Relaxed surfaces of Rh4AlSi3 (R3)

Miller indices refer to the conventional cell with roughly a = 6.7 Å, c = 8.3 Å. A slab's termination, or an adsorbate's site, needn't be the most stable one. Unless it was free, the lattice is the bulk crystal's, which may come from another functional.

A (10-11) slab (2 Al, 8 Rh and 6 Si atoms), relaxed in r2SCAN with the first 8 atoms held:
16
Lattice="4.7125 0 0 -0.0322 4.7124 0 0 0 22.4195" pbc="T T F"
Rh 1.379 0.901 6.069
Si 3.674 0.098 6.176
Al 1.406 3.278 6.771
Rh 3.728 2.424 6.989
Rh 4.662 0.05 8.34
Si 2.227 0.954 8.353
Si 4.626 2.485 9.243
Rh 2.34 3.387 9.287
Rh 1.336 0.984 10.64
Si 3.775 0.046 10.774
Rh 3.725 2.342 11.6
Al 1.371 3.331 11.607
Rh 4.612 0.13 13.075
Si 2.208 0.91 13.12
Si 0.006 2.51 13.782
Rh 2.296 3.249 13.888

A (10-11) slab with H added as an adsorbate (4 Al, 1 H, 16 Rh and 12 Si atoms), relaxed in r2SCAN with the first 16 atoms held:
33
Lattice="4.6803 4.7124 0 -4.7447 4.7124 0 0 0 22.4195" pbc="T T F"
Rh -2.445 3.284 6.004
Rh 2.268 3.284 6.004
Si -0.013 2.533 6.107
Si -0.046 7.245 6.107
Rh -0.108 0.145 6.838
Rh -0.14 4.857 6.838
Si -2.558 5.643 6.77
Si 2.154 5.643 6.77
Rh -1.036 2.365 8.249
Rh -1.068 7.077 8.249
Al -3.36 3.338 8.314
Al 1.352 3.338 8.314
Si -1.003 4.793 9.151
Si 3.71 4.793 9.151
Rh -3.436 5.725 9.287
Rh 1.277 5.725 9.287
Si -0.127 2.492 10.645
Rh -2.429 3.396 10.645
Si -0.164 7.199 10.65
Rh 2.297 3.379 10.671
Rh -0.14 4.778 11.515
Rh 4.571 4.774 11.524
Si -2.535 5.691 11.573
Si 2.173 5.684 11.567
Rh -1.013 2.435 12.914
Rh -1.034 7.155 12.983
Al -3.322 3.315 13.061
Al 1.361 3.296 13.128
Si -1.139 4.778 13.7
Si 3.586 4.849 13.715
Rh -3.412 5.624 13.824
Rh 1.28 5.643 13.845
H 0.162 7.044 14.269

A (10-11) slab with H added as an adsorbate (4 Al, 1 H, 16 Rh and 12 Si atoms), relaxed in r2SCAN with the first 16 atoms held:
33
Lattice="4.6803 4.7124 0 -4.7447 4.7124 0 0 0 22.4195" pbc="T T F"
Rh -2.445 3.284 6.004
Rh 2.268 3.284 6.004
Si -0.013 2.533 6.107
Si -0.046 7.245 6.107
Rh -0.108 0.145 6.838
Rh -0.14 4.857 6.838
Si -2.558 5.643 6.77
Si 2.154 5.643 6.77
Rh -1.036 2.365 8.249
Rh -1.068 7.077 8.249
Al -3.36 3.338 8.314
Al 1.352 3.338 8.314
Si -1.003 4.793 9.151
Si 3.71 4.793 9.151
Rh -3.436 5.725 9.287
Rh 1.277 5.725 9.287
Rh -2.426 3.404 10.648
Rh 2.303 3.423 10.643
Si -0.146 7.218 10.642
Si -0.129 2.484 10.658
Rh -0.113 4.748 11.52
Rh 4.605 4.784 11.539
Si -2.527 5.692 11.554
Si 2.178 5.674 11.596
Rh -1.027 2.423 12.921
Rh -1.05 7.131 12.875
Al 1.329 8.004 13.15
Al 1.374 3.282 13.181
Si -1.118 4.824 13.718
Si 3.624 4.817 13.771
Rh 1.28 5.62 13.835
Rh -3.448 5.635 13.885
H -3.015 6.124 15.33

A (10-11) slab with H added as an adsorbate (4 Al, 1 H, 16 Rh and 12 Si atoms), relaxed in r2SCAN with the first 16 atoms held:
33
Lattice="4.6803 4.7124 0 -4.7447 4.7124 0 0 0 22.4195" pbc="T T F"
Rh -2.445 3.284 6.004
Rh 2.268 3.284 6.004
Si -0.013 2.533 6.107
Si -0.046 7.245 6.107
Rh -0.108 0.145 6.838
Rh -0.14 4.857 6.838
Si -2.558 5.643 6.77
Si 2.154 5.643 6.77
Rh -1.036 2.365 8.249
Rh -1.068 7.077 8.249
Al -3.36 3.338 8.314
Al 1.352 3.338 8.314
Si -1.003 4.793 9.151
Si 3.71 4.793 9.151
Rh -3.436 5.725 9.287
Rh 1.277 5.725 9.287
Rh 2.29 3.397 10.647
Si -0.154 7.21 10.643
Si -0.131 2.478 10.662
Rh -2.429 3.392 10.651
Rh -0.123 4.756 11.514
Rh 4.592 4.79 11.513
Si -2.532 5.674 11.566
Si 2.187 5.676 11.584
Rh -1.004 2.421 12.945
Rh -1.045 7.116 12.892
Al 1.376 3.276 13.124
Al 1.322 7.984 13.126
Si -1.065 4.79 13.727
Si 3.63 4.795 13.736
Rh 1.308 5.601 13.84
Rh -3.401 5.597 13.891
H -2.231 5.236 15.026

A (10-11) slab with S added as an adsorbate (4 Al, 16 Rh, 1 S and 12 Si atoms), relaxed in r2SCAN with the first 16 atoms held:
33
Lattice="4.6803 4.7124 0 -4.7447 4.7124 0 0 0 22.4195" pbc="T T F"
Rh -2.445 3.284 6.004
Rh 2.268 3.284 6.004
Si -0.013 2.533 6.107
Si -0.046 7.245 6.107
Rh -0.108 0.145 6.838
Rh -0.14 4.857 6.838
Si -2.558 5.643 6.77
Si 2.154 5.643 6.77
Rh -1.036 2.365 8.249
Rh -1.068 7.077 8.249
Al -3.36 3.338 8.314
Al 1.352 3.338 8.314
Si -1.003 4.793 9.151
Si 3.71 4.793 9.151
Rh -3.436 5.725 9.287
Rh 1.277 5.725 9.287
Si -0.106 2.5 10.645
Rh -2.418 3.393 10.637
Rh 2.314 3.372 10.658
Si -0.153 7.188 10.675
Rh -0.15 4.811 11.527
Rh 4.611 4.752 11.544
Si -2.505 5.688 11.578
Si 2.202 5.673 11.559
Rh -0.972 2.412 12.916
Al -3.297 3.317 13.1
Al 1.39 3.317 13.059
Rh -1.028 7.169 13.065
Si -0.915 4.624 13.774
Si 3.675 4.835 13.758
Rh 1.399 5.625 13.803
Rh -3.401 5.656 13.848
S -1.528 6.048 15.239

A (10-11) slab with S added as an adsorbate (4 Al, 16 Rh, 1 S and 12 Si atoms), relaxed in r2SCAN with the first 16 atoms held:
33
Lattice="4.6803 4.7124 0 -4.7447 4.7124 0 0 0 22.4195" pbc="T T F"
Rh -2.445 3.284 6.004
Rh 2.268 3.284 6.004
Si -0.013 2.533 6.107
Si -0.046 7.245 6.107
Rh -0.108 0.145 6.838
Rh -0.14 4.857 6.838
Si -2.558 5.643 6.77
Si 2.154 5.643 6.77
Rh -1.036 2.365 8.249
Rh -1.068 7.077 8.249
Al -3.36 3.338 8.314
Al 1.352 3.338 8.314
Si -1.003 4.793 9.151
Si 3.71 4.793 9.151
Rh -3.436 5.725 9.287
Rh 1.277 5.725 9.287
Rh -2.398 3.424 10.625
Rh 2.283 3.397 10.638
Si -0.112 2.503 10.652
Si -0.153 7.187 10.661
Rh 4.597 4.739 11.502
Rh -0.086 4.774 11.568
Si -2.542 5.679 11.568
Si 2.212 5.678 11.567
Rh -1.04 2.393 12.88
Rh -1.055 7.098 12.92
Al 1.39 3.281 13.129
Al 1.323 7.979 13.111
Si 3.66 4.753 13.732
Si -1.162 4.819 13.771
Rh -3.43 5.597 13.817
Rh 1.452 5.624 13.883
S 0.247 3.947 15.183

A (10-11) slab with S added as an adsorbate (4 Al, 16 Rh, 1 S and 12 Si atoms), relaxed in r2SCAN with the first 16 atoms held:
33
Lattice="4.6803 4.7124 0 -4.7447 4.7124 0 0 0 22.4195" pbc="T T F"
Rh -3.365 5.613 6.069
Rh 1.347 5.613 6.069
Si -1.07 4.811 6.176
Si 3.642 4.811 6.176
Al 1.406 3.278 6.771
Al 1.374 7.99 6.771
Rh -0.984 2.424 6.989
Rh -1.017 7.136 6.989
Rh -0.051 0.05 8.34
Rh -0.083 4.763 8.34
Si -2.518 5.666 8.353
Si 2.195 5.666 8.353
Si -0.087 2.485 9.243
Si -0.119 7.197 9.243
Rh -2.372 3.387 9.287
Rh 2.34 3.387 9.287
Rh -3.418 5.731 10.632
Rh 1.294 5.693 10.647
Si -0.971 4.756 10.799
Si 3.715 4.786 10.755
Rh -0.994 2.394 11.608
Al -3.365 3.342 11.574
Rh -1.031 7.037 11.622
Al 1.368 3.339 11.656
Rh -0.116 0.126 13.031
Si -2.575 5.699 13.137
Si 2.167 5.691 13.094
Rh -0.106 4.834 13.194
Si -0.06 7.217 13.816
Si -0.289 2.316 13.874
Rh -2.515 3.3 13.857
Rh 2.391 3.315 13.929
S 0.543 3.601 15.335

A (10-11) slab (4 Al, 16 Rh and 12 Si atoms), relaxed in HSE06+D4 with the first 16 atoms held:
32
Lattice="4.6803 4.7124 0 -4.7447 4.7124 0 0 0 22.4195" pbc="T T F"
Rh -2.445 3.284 6.004
Rh 2.268 3.284 6.004
Si -0.013 2.533 6.107
Si -0.046 7.245 6.107
Rh -0.108 0.145 6.838
Rh -0.14 4.857 6.838
Si -2.558 5.643 6.77
Si 2.154 5.643 6.77
Rh -1.036 2.365 8.249
Rh -1.068 7.077 8.249
Al -3.36 3.338 8.314
Al 1.352 3.338 8.314
Si -1.003 4.793 9.151
Si 3.71 4.793 9.151
Rh -3.436 5.725 9.287
Rh 1.277 5.725 9.287
Si -0.134 2.491 10.583
Rh -2.426 3.43 10.602
Rh 2.286 3.43 10.602
Si -0.166 7.204 10.583
Rh -0.111 4.738 11.447
Rh 4.601 4.738 11.447
Si -2.532 5.698 11.5
Si 2.18 5.698 11.5
Rh -1.001 2.435 12.806
Rh -1.033 7.147 12.806
Al 1.376 3.276 13.045
Al 1.344 7.989 13.045
Si -1.109 4.821 13.581
Si 3.603 4.821 13.581
Rh -3.395 5.619 13.708
Rh 1.317 5.619 13.708

A (10-11) slab with H added as an adsorbate (4 Al, 1 H, 16 Rh and 12 Si atoms), relaxed in HSE06+D4 with the first 16 atoms held:
33
Lattice="4.6803 4.7124 0 -4.7447 4.7124 0 0 0 22.4195" pbc="T T F"
Rh -2.445 3.284 6.004
Rh 2.268 3.284 6.004
Si -0.013 2.533 6.107
Si -0.046 7.245 6.107
Rh -0.108 0.145 6.838
Rh -0.14 4.857 6.838
Si -2.558 5.643 6.77
Si 2.154 5.643 6.77
Rh -1.036 2.365 8.249
Rh -1.068 7.077 8.249
Al -3.36 3.338 8.314
Al 1.352 3.338 8.314
Si -1.003 4.793 9.151
Si 3.71 4.793 9.151
Rh -3.436 5.725 9.287
Rh 1.277 5.725 9.287
Si -0.138 2.492 10.588
Rh -2.435 3.404 10.599
Rh 2.297 3.392 10.627
Si -0.173 7.199 10.591
Rh -0.154 4.758 11.449
Rh 4.558 4.759 11.458
Si -2.548 5.685 11.495
Si 2.161 5.684 11.494
Rh -1.022 2.421 12.822
Rh -1.046 7.135 12.88
Al 1.347 3.272 13.035
Al 1.341 8.002 12.967
Si -1.169 4.77 13.571
Si 3.559 4.84 13.587
Rh -3.424 5.604 13.71
Rh 1.268 5.625 13.733
H 0.129 7.008 14.153

A (10-11) slab with S added as an adsorbate (4 Al, 16 Rh, 1 S and 12 Si atoms), relaxed in HSE06+D4 with the first 16 atoms held:
33
Lattice="4.6803 4.7124 0 -4.7447 4.7124 0 0 0 22.4195" pbc="T T F"
Rh -2.445 3.284 6.004
Rh 2.268 3.284 6.004
Si -0.013 2.533 6.107
Si -0.046 7.245 6.107
Rh -0.108 0.145 6.838
Rh -0.14 4.857 6.838
Si -2.558 5.643 6.77
Si 2.154 5.643 6.77
Rh -1.036 2.365 8.249
Rh -1.068 7.077 8.249
Al -3.36 3.338 8.314
Al 1.352 3.338 8.314
Si -1.003 4.793 9.151
Si 3.71 4.793 9.151
Rh -3.436 5.725 9.287
Rh 1.277 5.725 9.287
Si -0.108 2.507 10.582
Rh -2.418 3.414 10.591
Rh 2.311 3.379 10.612
Si -0.167 7.185 10.615
Rh 4.615 4.733 11.469
Rh -0.161 4.801 11.468
Si -2.496 5.691 11.501
Si 2.2 5.673 11.48
Rh -0.967 2.404 12.807
Al -3.292 3.306 13.008
Al 1.386 3.314 12.973
Rh -1.012 7.201 12.97
Si -0.963 4.612 13.646
Si 3.658 4.844 13.624
Rh 1.394 5.628 13.683
Rh -3.388 5.657 13.715
S -1.49 6.079 15.07
